Relaxed structures: Im-3m W(110) on Fm-3m ZrN(100)

6 cells of W(110) on 4 of ZrN(100), with [1-10] along [001]; the film is strained by +2.5% and −3.3% in the plane and +0.5% along its normal. The learned potential PET-MAD placed the film on the substrate, for up to three pairs of terminations. DFT then relaxed up to 6 Å on each side of the interface, with the rest of the substrate held and the rest of the film rigid, and the same atoms of each slab alone.

The interface (N24W36Zr24), relaxed in r2SCAN+rVV10:
84
Lattice="3.2387 3.2387 0 -6.4773 6.4773 0 0 0 38.4" pbc="T T F"
N -3.234 3.24 6.578
N 0.004 3.24 6.578
N -6.473 6.478 6.578
N -3.234 6.478 6.578
Zr -1.618 1.62 6.781
Zr 1.621 1.62 6.781
Zr -4.856 4.858 6.781
Zr -1.618 4.858 6.781
N -1.617 1.619 8.933
N -4.856 4.857 8.933
N -1.617 4.857 8.933
N -4.856 8.096 8.933
Zr -0.001 3.237 8.966
Zr 3.238 3.237 8.966
Zr -3.239 6.476 8.966
Zr 0 6.476 8.966
N 0 0 11.242
Zr -1.619 1.619 11.242
Zr 1.619 1.619 11.242
N -3.239 3.239 11.242
N 0 3.239 11.242
Zr -4.858 4.858 11.242
Zr -1.619 4.858 11.242
N -3.239 6.477 11.242
Zr 0 0 13.532
N -1.619 1.619 13.532
N 1.619 1.619 13.532
Zr -3.239 3.239 13.532
Zr 0 3.239 13.532
N -4.858 4.858 13.532
N -1.619 4.858 13.532
Zr -3.239 6.477 13.532
Zr -1.619 1.62 15.827
Zr -1.634 4.873 15.829
Zr -4.843 8.082 15.829
N 0 0 15.884
N -3.238 3.239 15.884
N 0 3.239 15.88
Zr -4.858 4.858 15.854
N -3.239 6.478 15.891
N -4.858 4.858 17.984
N -1.619 1.62 18.108
N 1.601 1.638 18.076
N -1.601 4.84 18.076
Zr -0.026 0.027 18.234
Zr -3.212 3.213 18.234
Zr 0 3.239 18.192
Zr -3.239 6.478 18.402
W -1.619 1.62 20.418
W 1.169 2.071 20.573
W -1.169 4.409 20.572
W -3.842 3.844 20.876
W -5.873 5.875 20.876
W -3.238 6.479 21.073
W 0 3.24 22.805
W -0.556 0.557 22.902
W -2.683 2.684 22.902
W -4.858 4.859 23.095
W -2.126 5.367 23.052
W -4.35 7.591 23.052
W -1.619 1.621 25.187
W 1.06 2.18 25.206
W -3.762 3.764 25.239
W -1.059 4.3 25.206
W -5.953 5.955 25.239
W -3.238 6.479 25.26
W -0.539 0.541 27.469
W -2.698 2.7 27.469
W 0.001 3.24 27.469
W -4.857 4.859 27.469
W -2.158 5.399 27.469
W -4.317 7.558 27.469
W -1.617 1.62 29.705
W 1.082 2.16 29.705
W -3.776 3.779 29.705
W -1.077 4.319 29.705
W -5.935 5.938 29.705
W -3.236 6.478 29.705
W -0.535 0.538 31.873
W -2.694 2.698 31.873
W 0.004 3.237 31.873
W -4.854 4.857 31.873
W -2.155 5.396 31.873
W -4.314 7.556 31.873

The strained slab of Im-3m W(110) alone (W36), relaxed in r2SCAN+rVV10:
36
Lattice="3.2387 3.2387 0 -6.4773 6.4773 0 0 0 25.6" pbc="T T F"
W -1.616 1.623 7.253
W 1.083 2.163 7.253
W -3.775 3.783 7.253
W -1.076 4.322 7.253
W -5.934 5.941 7.253
W -3.235 6.481 7.253
W -0.537 0.544 9.426
W -2.696 2.704 9.426
W 0.002 3.243 9.426
W -4.856 4.863 9.426
W -2.157 5.402 9.426
W -4.316 7.561 9.426
W -1.618 1.624 11.678
W 1.081 2.164 11.678
W -3.777 3.783 11.678
W -1.078 4.323 11.678
W -5.936 5.942 11.678
W -3.237 6.482 11.678
W -0.539 0.544 13.927
W -2.698 2.704 13.927
W 0.001 3.243 13.927
W -4.857 4.863 13.927
W -2.158 5.402 13.927
W -4.317 7.561 13.927
W -1.616 1.623 16.163
W 1.082 2.163 16.163
W -3.776 3.782 16.163
W -1.077 4.322 16.163
W -5.935 5.941 16.163
W -3.236 6.481 16.163
W -0.535 0.542 18.33
W -2.694 2.701 18.33
W 0.005 3.241 18.33
W -4.853 4.86 18.33
W -2.154 5.4 18.33
W -4.313 7.559 18.33
